Relaxed structures from a DFT study of interstitial H near the interface of HfO2/SiO2 on Si(110)

They can include metastable forms and reference structures, such as a clean host or a free molecule. Learned potentials proposed many of the starting structures, and made any amorphous part.

A periodic cell (H5Hf34O130Si122, charge -1), relaxed in r2SCAN:
291
Lattice="10.8885 0 0 0 11.549 0 -0.6497 0.8591 35.8661" pbc="T T T"
Si 2.356 5.869 0.116
Si 6.692 7.971 0.243
Si 2.503 9.846 0.217
Si 6.725 3.957 0.327
Si 7.99 5.985 0.295
Si 1.111 7.914 0.296
Si 7.873 10.043 0.311
Si 2.56 2.149 0.43
Si 1.21 0.233 0.506
Si 6.46 0.388 0.471
Si 8.079 2.046 0.47
Si 1.074 3.952 0.502
Si 3.89 5.973 2.047
Si 5.28 7.914 2.167
Si 3.853 9.805 2.2
Si 5.32 4.073 2.255
Si 9.303 5.981 2.288
Si 10.686 7.919 2.28
Si 9.297 9.864 2.253
Si 5.154 0.213 2.366
Si 10.75 0.175 2.415
Si 9.411 2.102 2.382
Si 3.898 2.186 2.352
Si 10.673 4.061 2.424
Si 2.57 5.997 4.097
Si 6.611 0.197 4.221
Si 7.966 2.127 4.235
Si 6.632 4.079 4.213
Si 7.98 6.004 4.221
Si 1.165 7.903 4.203
Si 6.591 7.905 4.155
Si 2.549 9.805 4.191
Si 7.971 9.821 4.204
Si 1.221 0.194 4.286
Si 2.522 2.166 4.256
Si 1.184 4.097 4.291
Si 5.264 0.214 6.143
Si 5.269 4.075 6.132
Si 3.895 5.994 6.085
Si 9.34 6.003 6.147
Si 5.264 7.907 6.101
Si 3.915 9.829 6.129
Si 9.338 9.826 6.145
Si 10.706 0.207 6.156
Si 3.912 2.149 6.153
Si 9.347 2.143 6.167
Si 10.707 4.082 6.214
Si 10.725 7.91 6.155
Si 1.21 0.211 8.037
Si 6.595 7.91 8.042
Si 6.617 0.223 8.069
Si 2.561 2.149 8.081
Si 7.991 2.148 8.107
Si 1.195 4.07 8.142
Si 6.624 4.071 8.065
Si 2.568 5.984 8.069
Si 7.978 6.005 8.059
Si 1.214 7.924 8.075
Si 2.574 9.843 8.08
Si 7.965 9.829 8.079
Si 9.407 6.025 9.926
Si 10.695 11.749 9.891
Si 9.399 2.145 10.023
Si 3.882 2.159 10.038
Si 5.303 4.049 10.018
Si 3.907 5.957 10.04
Si -0.142 7.948 9.996
Si 5.241 7.912 9.976
Si 9.339 9.841 10.002
Si 5.263 11.776 9.996
Si -0.168 4.097 10.084
Si 3.9 9.85 10.057
Si 6.86 4.044 11.82
Si 8.082 6.031 11.819
Si 6.69 7.91 11.816
Si 1.12 11.749 11.784
Si 2.36 2.193 11.876
Si 1.234 7.907 11.919
Si 6.669 11.798 11.875
Si 8.121 2.077 12.004
Si 2.537 5.977 11.998
Si 8.032 9.848 11.982
Si 2.537 9.872 12.022
Si 1.024 4.1 12.148
Si 5.366 4.141 13.531
Si 5.168 0.485 13.64
Si 3.832 2.379 13.62
Si 5.398 8.045 13.742
Si 9.273 6.03 13.826
Si 4.068 6.053 13.806
Si -0.072 7.814 13.847
Si 4.125 9.971 13.82
Si -0.111 11.709 13.752
Si 9.474 9.704 13.912
Si 9.25 1.909 14.143
Si 10.427 4.023 14.172
O 1.269 11.801 14.709
H 5.906 0.762 14.875
H 8.271 6.236 14.91
O 6.374 8.348 15.027
O 3.289 2.825 15.148
O 5.631 4.006 15.198
O 0.84 7.847 15.248
O 3.49 5.516 15.285
O 8.273 1.492 15.426
O 8.753 9.344 15.359
O 3.943 9.793 15.458
O 0.196 4.284 15.687
Si 4.107 4.086 15.855
Si 7.269 9.254 16.032
O 6.858 10.83 16.15
Si 1.278 11.55 16.301
O 0.445 10.175 16.502
Si 0.966 8.644 16.648
Si 7.664 0.605 16.674
O 0.551 1.227 16.987
Si 3.496 9.953 16.988
O 2.714 11.378 17.011
Si -0.245 4.526 17.219
O 2.48 8.7 17.213
O 4.076 4.015 17.438
O 9.285 5.411 17.358
O 7.159 8.556 17.462
O 6.619 1.476 17.573
O 8.846 11.651 17.658
O 0.051 8.011 17.786
O 10.319 3.162 18.017
O 0.909 5.273 18.058
O 4.559 9.97 18.206
Si 0.489 2.006 18.384
Si 8.614 5.843 18.747
O 7.023 5.992 18.763
O 1.928 2.487 18.972
Si 6.599 1.914 19.146
O 8.996 7.417 19.168
Si 10.519 8.011 19.328
O 7.325 3.315 19.353
Hf 3.696 3.883 19.367
Hf 6.896 8.049 19.362
Hf 9.176 11.146 19.535
O -0.037 1.061 19.628
O 5.055 2.152 19.724
Si 1.15 5.477 19.67
O 2.733 5.58 19.809
O 4.827 7.973 19.833
Si 4.317 9.558 19.787
O 7.366 0.752 20.042
O 7.795 9.727 19.968
O 9.019 5.106 20.132
O 0.504 6.915 20.121
O 10.453 9.447 20.064
O 2.79 9.727 20.224
O 0.502 4.288 20.56
O 5.026 4.976 20.553
Hf 7.012 4.708 20.768
O 5.352 10.243 20.815
Hf 1.582 1.675 21.046
O 3.001 3.114 21.144
O 6.794 6.881 21.176
O 9.17 11.311 21.547
O 3.122 0.579 21.564
Hf 4.705 6.793 21.65
Hf 4.615 2.145 21.841
Hf 7.02 10.998 21.789
O 6.381 3.138 22.02
Hf 10.07 4.853 22.018
O 0.712 11.288 22.07
O 9.537 7.44 22.244
Hf 2.431 10.147 22.154
Hf 10.011 9.456 22.348
O 3.391 8.166 22.441
O 5.552 0.602 22.632
O 8.022 5.083 22.569
O 9.474 3.004 22.744
O 7.873 9.398 22.701
O 1.011 2.213 22.858
O 0.685 5.608 22.947
O 0.994 8.765 22.935
O 3.592 5.633 22.963
Hf 10.121 0.939 23.189
Hf 7.873 7.205 23.282
O 5.769 7.468 23.311
O 8.066 0.918 23.462
Hf 1.851 7.012 23.624
Hf 7.596 3.008 23.703
O 3.916 2.678 23.774
O 3.61 10.367 23.77
O 9.889 10.594 24.027
Hf 4.64 8.745 24.4
O 6.106 10.333 24.402
O 6.136 4.479 24.495
Hf 4.156 4.602 24.561
Hf 4.768 12.02 24.58
Hf 1.744 2.334 24.795
O 8.678 6.05 24.824
O 8.593 8.475 24.933
O -0.013 1.317 25.023
O 6.284 1.805 25.038
O 3.346 7.274 25.037
Hf 8.032 10.434 25.072
O 2.881 0.806 25.245
O 2.123 4.289 25.198
O 0.675 6.748 25.402
O 8.307 3.361 25.602
O 6.105 6.816 26.054
Hf 9.777 7.32 26.132
Hf 7.305 5.235 26.155
H -0.134 9.071 26.32
O 8.694 12.085 26.293
O 4.638 9.14 26.401
O 4.924 11.617 26.541
O 3.995 5.269 26.552
Hf 7.242 2.008 26.725
Hf 1.828 5.608 26.828
O 1.434 2.047 26.896
O 7.376 9.934 26.892
Hf -0.234 12.088 27.014
O 4.151 2.485 27.141
Hf 4.55 7.266 27.217
O 1.58 10.878 27.315
Hf 3.129 0.772 27.417
O 6.483 3.827 27.437
O 8.6 6.156 27.429
O 0.172 4.713 27.606
O 2.452 7.451 27.598
Hf 5.716 10.255 27.813
O -0.231 7.422 28.081
Hf 1.062 8.99 28.092
Hf 4.531 4.023 28.266
O 6.689 1 28.428
O 10.271 1.836 28.38
O 2.526 4.426 28.419
O 10.239 10.471 28.413
Hf 1 3.026 28.689
O 5.336 8.496 28.746
O 5.041 5.986 28.81
Hf 9.803 5.69 29.037
O 4.178 11.345 28.995
O 2.452 1.714 29.317
O 8.268 4.566 29.683
Si 9.554 10.57 29.878
O 8.015 11.057 29.937
Si 7.195 0.904 29.977
O 1.653 8.956 29.97
O 4.663 3.178 30.221
O 0.199 4.287 30.167
O 8.177 2.095 30.425
Hf 5.371 7.191 30.401
Hf 4 1.05 30.541
O 9.506 9.096 30.462
O 9.68 6.631 30.788
O 7.221 7.656 30.836
O -0.407 11.534 30.787
O 5.921 0.788 30.943
Si 8.118 3.625 30.972
Si 8.77 7.881 31.213
O 3.943 8.291 31.165
Si 2.355 8.428 31.333
O 4.863 5.552 31.507
Si 5.162 3.994 31.588
O 0.475 2.268 31.744
Si 0.015 3.83 31.725
O 6.75 3.794 31.81
O 1.753 6.983 31.805
Si -0.212 0.842 32.121
O 9.324 3.892 32.053
O 3.216 11.749 32.128
O 2.035 9.409 32.587
O 0.995 4.654 32.711
O 4.368 3.147 32.759
O 8.788 8.282 32.795
O 9.252 1.056 32.874
Si 1.237 6.215 33.113
Si 2.239 10.919 33.101
O 0.783 11.624 33.127
O -0.203 6.708 33.63
Si 9.51 7.687 34.083
Si 8.938 1.15 34.448
Si 4.323 3.087 34.38
O 2.232 6.436 34.412
O 2.717 10.843 34.671
O 8.107 2.487 34.869
O 2.787 3.092 34.895
O 5.086 4.427 34.919
O 8.441 6.826 34.944
H 5.131 8.791 34.926
O 8.17 11.332 34.889
O 5.003 1.715 34.952
O 10.167 8.862 34.997
O -0.533 1.296 35.182
H -0.538 4.63 35.245

A periodic cell (H5Hf34O130Si122, charge -1), relaxed in r2SCAN:
291
Lattice="10.8885 0 0 0 11.549 0 -0.6497 0.8591 35.8661" pbc="T T T"
Si 2.395 5.865 0.156
Si 8.018 6.012 0.248
Si 6.697 7.979 0.249
Si 2.542 9.877 0.242
Si 6.756 3.97 0.323
Si 1.176 7.926 0.328
Si 7.89 10.039 0.331
Si 1.218 0.235 0.54
Si 6.484 0.386 0.506
Si 2.569 2.147 0.458
Si 8.094 2.053 0.489
Si 1.094 3.956 0.523
Si 3.916 5.971 2.073
Si 5.295 7.917 2.175
Si 3.879 9.813 2.22
Si 5.351 4.079 2.258
Si 9.326 5.988 2.258
Si 10.72 7.921 2.291
Si 9.319 9.856 2.263
Si 5.173 0.218 2.392
Si 10.754 0.176 2.436
Si 9.425 2.105 2.398
Si 3.923 2.192 2.363
Si 10.685 4.063 2.433
Si 2.584 5.993 4.108
Si 6.632 0.195 4.235
Si 7.979 2.127 4.245
Si 6.653 4.08 4.216
Si 8.001 6.004 4.199
Si 1.182 7.899 4.215
Si 6.608 7.901 4.154
Si 2.56 9.804 4.196
Si 7.986 9.816 4.206
Si 1.236 0.195 4.292
Si 2.535 2.167 4.257
Si 1.196 4.097 4.296
Si 5.272 0.208 6.145
Si 3.925 2.145 6.149
Si 5.279 4.071 6.128
Si 3.905 5.986 6.09
Si 9.351 5.997 6.134
Si 5.272 7.9 6.091
Si 3.926 9.822 6.126
Si 9.351 9.819 6.141
Si 10.715 0.202 6.153
Si 9.359 2.138 6.17
Si 10.715 4.077 6.213
Si 10.734 7.903 6.154
Si 1.218 0.202 8.027
Si 7.981 5.994 8.042
Si 6.6 7.899 8.026
Si 6.623 0.213 8.068
Si 2.567 2.139 8.07
Si 7.994 2.139 8.101
Si 1.201 4.059 8.136
Si 6.63 4.061 8.058
Si 2.573 5.973 8.065
Si 1.221 7.912 8.068
Si 2.578 9.832 8.069
Si 7.968 9.818 8.064
Si 9.405 6.007 9.91
Si 10.689 11.736 9.868
Si 3.886 2.146 10.021
Si 9.396 2.132 10.014
Si 5.304 4.036 10.006
Si 3.91 5.94 10.031
Si -0.145 7.929 9.976
Si 5.241 7.895 9.952
Si 3.903 9.837 10.04
Si 9.34 9.825 9.98
Si 5.265 11.762 9.989
Si -0.171 4.083 10.068
Si 2.352 2.178 11.843
Si 6.85 4.029 11.812
Si 8.084 6.006 11.807
Si 6.694 7.885 11.782
Si 1.111 11.739 11.754
Si 1.238 7.88 11.884
Si 6.665 11.779 11.871
Si 8.109 2.065 11.988
Si 2.537 5.95 11.986
Si 8.028 9.829 11.952
Si 2.518 9.856 11.985
Si 1.016 4.08 12.127
Si 5.357 4.106 13.527
Si 5.143 0.456 13.621
Si 3.812 2.352 13.59
Si 5.376 8.014 13.683
Si -0.134 11.716 13.712
Si 4.057 6.017 13.801
Si 9.278 6.006 13.815
Si -0.07 7.788 13.801
Si 4.099 9.937 13.768
Si 9.49 9.69 13.856
Si 9.219 1.901 14.127
Si 10.437 3.997 14.158
O 1.241 11.851 14.671
H 5.84 0.754 14.875
H 8.281 6.225 14.9
O 6.367 8.323 14.955
O 3.258 2.793 15.114
O 5.61 3.955 15.196
O 0.853 7.804 15.196
O 3.487 5.484 15.287
O 8.757 9.329 15.296
O 8.231 1.483 15.404
O 3.875 9.722 15.396
O 0.257 4.235 15.654
Si 4.082 4.036 15.843
Si 7.27 9.229 15.94
O 6.834 10.791 16.074
Si 1.245 11.537 16.249
O 0.428 10.147 16.389
Si 7.601 0.577 16.627
Si 0.931 8.62 16.586
Si 3.45 9.929 16.924
O 2.688 11.364 16.941
O 0.478 1.154 16.995
Si -0.142 4.505 17.192
O 2.427 8.69 17.204
O 9.391 5.393 17.328
O 4.025 3.921 17.426
O 7.177 8.507 17.36
O 6.514 1.399 17.525
O 8.773 11.628 17.63
O -0.043 8.011 17.688
O 10.393 3.167 18.02
O 1.046 5.258 17.993
O 4.538 9.955 18.119
Si 0.454 1.928 18.394
O 7.04 5.891 18.615
Si 8.629 5.761 18.689
O 1.916 2.311 18.989
Si 6.496 1.795 19.113
O 8.976 7.333 19.149
Hf 6.842 7.939 19.2
Si 10.475 8 19.245
O 7.296 3.16 19.324
Hf 3.643 3.716 19.352
Hf 9.1 11.118 19.5
O -0.133 1.01 19.627
Si 1.237 5.537 19.605
O 4.985 2.054 19.737
O 4.767 7.921 19.659
Si 4.237 9.503 19.677
O 2.822 5.576 19.83
O 7.709 9.615 19.908
O 7.245 0.608 19.977
O 0.577 6.977 19.998
O 10.381 9.448 19.959
O 8.991 4.98 20.06
O 2.737 9.827 20.123
O 0.564 4.35 20.463
O 5.013 4.789 20.481
Hf 6.987 4.552 20.709
O 5.242 10.125 20.776
O 6.698 6.726 20.993
Hf 1.593 1.465 21.064
O 2.976 2.964 21.124
Hf 4.48 6.646 21.425
O 9.037 11.289 21.526
Hf 6.915 10.792 21.661
O 3.157 12.04 21.795
Hf 10.078 4.636 21.914
Hf 4.561 2.121 21.996
O 6.37 3.058 22.032
O 3.078 7.969 21.994
O 0.713 11.208 21.98
O 9.534 7.469 22.059
Hf 2.477 9.998 22.143
Hf 9.993 9.446 22.245
O 8.066 5.029 22.486
O 7.805 9.235 22.645
O 5.618 12.023 22.631
O 9.411 2.866 22.685
O 0.989 2.189 22.796
O 3.388 5.572 22.779
Hf 7.736 7.127 22.802
O 0.942 8.777 22.935
O 0.493 5.544 22.974
O 5.603 7.402 23.088
Hf 10.13 0.887 23.227
Hf 1.771 6.966 23.445
O 3.741 2.905 23.718
Hf 7.538 2.872 23.738
O 8.177 0.924 23.802
O 3.748 10.002 23.765
O 9.833 10.516 23.904
O 5.969 4.638 24.413
Hf 4.011 4.862 24.544
Hf 4.884 8.482 24.637
O 6.247 10.132 24.601
Hf 4.899 11.671 24.576
Hf 1.875 2.337 24.74
O 8.329 6.662 24.693
O 6.03 1.837 24.811
O 3.342 7.102 24.808
O 0.15 1.212 24.996
O 3.068 0.793 25.229
O 2.085 4.313 25.272
O 0.715 6.826 25.326
Hf 8.232 10.539 25.37
O 7.945 3.455 25.619
O 9.541 9.122 25.918
Hf 7.158 5.392 25.992
O 5.882 7.071 25.98
Hf 9.796 7.263 26.085
O 8.869 12.045 26.421
O 4.525 9.222 26.599
O 5.16 11.788 26.619
O 3.92 5.423 26.653
Hf 6.444 2.285 26.752
Hf 1.747 5.722 26.834
O 1.571 2.084 26.865
Hf -0.138 12.112 27.048
O 7.328 9.957 27.072
O 4.409 2.559 27.201
O 8.645 5.98 27.184
Hf 3.194 0.826 27.412
O 6.265 4.211 27.411
O 1.71 10.852 27.355
Hf 4.505 7.341 27.479
O 0.152 4.736 27.574
O 2.486 7.571 27.623
O -0.095 7.449 27.934
Hf 5.694 10.255 27.944
Hf 1.124 9.053 28.275
Hf 4.409 4.191 28.415
O 10.365 10.476 28.442
O 6.795 1.398 28.474
O -0.466 1.808 28.463
O 2.477 4.593 28.485
Hf 0.975 3.147 28.678
O 5.385 8.522 28.947
O 4.99 6.051 29.018
O 4.211 11.443 29.019
Hf 9.621 5.838 29.08
O 2.594 1.88 29.249
H 8.396 7.234 29.166
O 8.213 4.618 29.791
O 8.039 11.186 29.794
Si 9.55 10.608 29.854
Si 7.283 1.064 29.976
O 1.768 8.975 30.084
O 0.194 4.315 30.184
O 4.699 3.291 30.302
O 9.442 9.123 30.377
Hf 4.047 1.163 30.573
O 8.294 2.152 30.58
Hf 5.447 7.232 30.634
O -0.422 11.526 30.821
O 5.975 0.878 30.901
O 9.839 6.633 30.927
Si 8.159 3.686 31.095
O 7.228 7.66 31.238
Si 8.841 7.87 31.203
O 4.029 8.362 31.361
Si 2.437 8.462 31.484
O 0.47 2.297 31.749
Si 0.048 3.875 31.74
Si 5.205 4.034 31.705
O 4.895 5.59 31.694
O 6.784 3.81 31.937
O 1.83 7.018 31.902
Si -0.212 0.872 32.131
O 9.374 3.979 32.148
O 3.239 11.801 32.12
O 1.065 4.665 32.724
O 2.06 9.469 32.686
O 4.383 3.115 32.798
O 9.062 8.415 32.753
O 9.264 1.066 32.904
Si 2.27 11.002 33.134
O 0.81 11.686 33.135
Si 1.292 6.209 33.179
O -0.128 6.695 33.751
Si 9.592 7.742 34.078
Si 4.332 3.066 34.422
Si 8.952 1.148 34.475
O 2.305 6.408 34.47
O 2.756 10.95 34.702
O 8.123 2.487 34.892
O 2.794 3.073 34.92
O 5.097 4.414 34.938
O 8.426 6.92 34.863
H 5.133 8.816 34.933
O 8.177 11.331 34.904
O 5.018 1.7 34.988
O 10.222 8.885 35.052
O -0.522 1.286 35.214
H -0.516 4.63 35.267

A periodic cell (H5Hf34O130Si122, charge +1), relaxed in r2SCAN:
291
Lattice="10.8885 0 0 0 11.549 0 -0.6497 0.8591 35.8661" pbc="T T T"
Si 2.401 5.865 0.168
Si 6.716 7.963 0.244
Si 6.753 3.949 0.334
Si 8.016 5.981 0.295
Si 1.17 7.915 0.32
Si 2.545 9.863 0.262
Si 7.908 10.029 0.303
Si 1.225 0.227 0.544
Si 6.499 0.366 0.497
Si 8.103 2.04 0.485
Si 2.578 2.138 0.455
Si 1.106 3.95 0.518
Si 3.93 5.964 2.073
Si 5.312 7.906 2.174
Si 3.893 9.798 2.226
Si 9.326 9.853 2.247
Si 5.351 4.062 2.26
Si 9.332 5.975 2.284
Si 10.717 7.914 2.282
Si 5.188 0.205 2.383
Si 10.764 0.169 2.437
Si 9.434 2.096 2.393
Si 3.929 2.175 2.361
Si 10.694 4.053 2.43
Si 2.593 5.986 4.107
Si 6.643 0.187 4.232
Si 7.99 2.119 4.244
Si 6.661 4.069 4.217
Si 8.007 5.994 4.218
Si 1.191 7.891 4.205
Si 6.62 7.893 4.157
Si 2.571 9.794 4.199
Si 7.997 9.809 4.198
Si 1.247 0.185 4.294
Si 2.546 2.155 4.259
Si 1.209 4.086 4.293
Si 5.285 0.201 6.144
Si 5.29 4.063 6.13
Si 3.919 5.98 6.089
Si 9.365 5.989 6.144
Si 5.285 7.893 6.096
Si 10.746 7.895 6.15
Si 3.94 9.815 6.128
Si 9.364 9.812 6.135
Si 10.727 0.194 6.155
Si 3.938 2.137 6.151
Si 9.373 2.131 6.169
Si 10.73 4.069 6.213
Si 1.233 0.196 8.029
Si 6.617 7.892 8.032
Si 6.64 0.208 8.064
Si 2.581 2.133 8.073
Si 8.008 2.134 8.101
Si 1.218 4.054 8.136
Si 6.645 4.055 8.059
Si 2.588 5.967 8.066
Si 7.996 5.988 8.05
Si 1.236 7.906 8.064
Si 2.592 9.826 8.07
Si 7.982 9.812 8.061
Si 9.421 6.003 9.917
Si 10.706 11.733 9.871
Si 3.904 2.142 10.025
Si 9.415 2.129 10.014
Si 5.32 4.032 10.008
Si 3.927 5.936 10.034
Si -0.128 7.924 9.975
Si 5.259 7.89 9.963
Si 3.924 9.832 10.037
Si 9.359 9.82 9.976
Si 5.282 11.759 9.985
Si -0.153 4.079 10.07
Si 6.867 4.026 11.815
Si 8.102 6.003 11.816
Si 6.711 7.882 11.799
Si 1.134 11.737 11.755
Si 2.377 2.175 11.855
Si 1.256 7.878 11.886
Si 8.044 9.827 11.946
Si 6.687 11.779 11.863
Si 8.129 2.065 11.99
Si 2.555 5.948 11.991
Si 2.538 9.853 11.979
Si 1.04 4.078 12.129
Si 5.381 4.105 13.536
Si 5.171 0.453 13.616
Si 3.838 2.347 13.605
Si 5.391 8.009 13.701
Si -0.112 11.707 13.71
Si 4.074 6.012 13.808
Si 9.299 6.003 13.823
Si -0.055 7.79 13.8
Si 9.501 9.689 13.848
Si 4.117 9.938 13.756
Si 9.251 1.902 14.123
Si 10.467 3.999 14.161
O 1.257 11.825 14.687
H 5.881 0.738 14.868
H 8.31 6.22 14.918
O 6.353 8.317 15.007
O 3.291 2.78 15.143
O 5.641 3.958 15.213
O 0.862 7.815 15.207
O 3.506 5.481 15.304
O 8.762 9.343 15.297
O 8.271 1.478 15.42
O 3.866 9.747 15.39
O 0.288 4.24 15.672
Si 4.112 4.036 15.842
Si 7.283 9.235 15.944
O 6.842 10.792 16.12
Si 1.256 11.531 16.261
O 0.431 10.15 16.446
Si 7.623 0.583 16.623
Si 0.951 8.622 16.593
Si 3.461 9.934 16.916
O 0.491 1.16 17.003
O 2.692 11.365 16.979
Si -0.099 4.515 17.202
O 2.448 8.69 17.216
O 4.062 3.933 17.441
O 9.437 5.408 17.367
O 7.22 8.529 17.391
O 6.553 1.422 17.539
O -0.005 7.995 17.713
O 8.782 11.627 17.656
O 1.093 5.252 18.029
O 10.429 3.187 18.052
O 4.557 9.95 18.116
Si 0.48 1.936 18.391
Si 8.674 5.764 18.721
O 7.079 5.884 18.675
O 1.947 2.311 19.003
Si 6.536 1.802 19.117
O 9.005 7.338 19.185
Hf 6.88 7.941 19.198
Hf 3.665 3.727 19.338
Si 10.511 8.001 19.259
O 7.34 3.158 19.376
Hf 9.147 11.129 19.497
O -0.104 1.021 19.64
Si 1.27 5.546 19.633
O 4.792 7.917 19.672
Si 4.253 9.498 19.66
O 5.023 2.062 19.758
O 2.859 5.598 19.875
O 7.276 0.606 19.988
O 0.593 6.975 20.042
O 10.412 9.449 19.985
O 7.75 9.597 19.986
O 9.029 4.988 20.102
O 2.751 9.807 20.125
O 0.612 4.351 20.502
O 5.039 4.78 20.502
Hf 7.016 4.564 20.732
O 5.247 10.13 20.771
Hf 1.633 1.482 21.041
O 6.701 6.733 21.044
O 3.011 2.97 21.137
Hf 4.482 6.637 21.392
O 9.068 11.3 21.545
Hf 6.932 10.786 21.625
O 3.188 12.04 21.785
Hf 10.103 4.619 21.924
Hf 4.602 2.105 21.96
O 3.095 7.97 22.028
O 0.745 11.233 21.98
O 6.396 3.067 22.082
O 9.493 7.516 22.083
Hf 2.49 10.006 22.12
Hf 10.004 9.456 22.235
O 8.089 5.041 22.52
O 9.409 2.861 22.717
O 5.648 12.006 22.652
O 1 2.209 22.785
O 3.393 5.58 22.794
Hf 7.726 7.125 22.842
O 7.821 9.318 22.805
O 0.946 8.789 22.926
O 0.475 5.586 22.988
O 5.607 7.42 23.12
Hf 10.166 0.906 23.178
Hf 1.774 6.986 23.445
O 3.763 2.88 23.727
O 8.202 0.897 23.819
Hf 7.555 2.877 23.774
O 3.76 10.022 23.761
O 9.921 10.548 23.921
O 5.971 4.65 24.461
Hf 4.006 4.825 24.517
Hf 4.845 8.484 24.622
Hf 4.877 11.687 24.571
Hf 1.869 2.334 24.714
O 8.322 6.579 24.743
O 6.209 10.144 24.743
O 6.058 1.824 24.839
O 3.315 7.12 24.849
O 0.131 1.25 24.991
Hf 8.239 10.584 25.138
O 3.044 0.789 25.243
O 2.065 4.305 25.235
O 0.68 6.834 25.357
O 7.93 3.478 25.676
O 9.377 9.084 25.849
Hf 7.11 5.414 26.041
O 5.859 7.103 26.015
Hf 9.75 7.262 26.098
O 8.854 11.94 26.395
O 3.898 5.405 26.644
O 4.44 9.24 26.616
O 5.116 11.793 26.632
Hf 6.415 2.309 26.775
Hf 1.742 5.678 26.78
O 1.561 2.102 26.874
Hf -0.163 12.107 27.007
O 4.382 2.561 27.226
O 7.36 9.958 27.2
O 8.531 6.129 27.345
Hf 3.162 0.836 27.409
O 1.66 10.863 27.357
O 6.236 4.225 27.463
Hf 4.426 7.337 27.46
O 0.115 4.735 27.557
O 2.402 7.534 27.612
H 8.181 9.993 27.705
O -0.219 7.504 27.979
Hf 5.536 10.267 27.955
Hf 1.092 9.046 28.27
O -0.503 1.806 28.425
Hf 4.375 4.197 28.434
O 10.297 10.459 28.431
O 6.803 1.389 28.461
O 2.431 4.554 28.457
Hf 0.989 3.069 28.705
O 5.279 8.54 28.935
Hf 9.734 5.705 29.002
O 4.896 6.081 29.026
O 4.19 11.424 29.031
O 2.572 1.847 29.272
O 8.224 4.64 29.734
O 8.085 11.232 29.808
Si 9.591 10.66 29.897
Si 7.295 1.09 29.97
O 0.162 4.374 30.12
O 1.752 8.999 30.059
O 4.674 3.307 30.309
O 9.426 9.186 30.442
Hf 4.061 1.175 30.616
O 8.288 2.196 30.562
Hf 5.362 7.247 30.638
O 9.715 6.733 30.684
O -0.338 11.554 30.821
O 5.984 0.883 30.883
O 7.237 7.671 30.91
Si 8.151 3.732 31.064
Si 8.797 7.934 31.23
O 3.997 8.425 31.375
Si 2.399 8.508 31.485
O 0.461 2.352 31.615
Si 0.046 3.926 31.7
Si 5.187 4.051 31.721
O 4.863 5.61 31.701
O 6.778 3.875 31.892
O 1.806 7.053 31.869
Si -0.171 0.934 32.126
O 9.376 4.056 32.096
O 3.299 11.779 32.134
O 1.101 4.689 32.643
O 1.976 9.528 32.652
O 4.395 3.096 32.789
O 8.885 8.309 32.796
O 9.304 1.114 32.885
O 0.888 11.823 33.128
Si 1.289 6.23 33.157
Si 2.289 11.029 33.16
O -0.186 6.665 33.608
Si 9.564 7.678 34.103
Si 4.341 3.052 34.432
O 2.272 6.443 34.444
Si 8.963 1.151 34.47
O 2.766 10.925 34.709
O 8.138 2.492 34.875
O 2.797 3.065 34.902
O 5.112 4.404 34.916
O 8.457 6.84 34.922
H 5.159 8.782 34.922
O 8.178 11.328 34.852
O 5.027 1.682 34.972
O 10.25 8.846 34.988
O -0.512 1.257 35.206
H -0.482 4.639 35.238
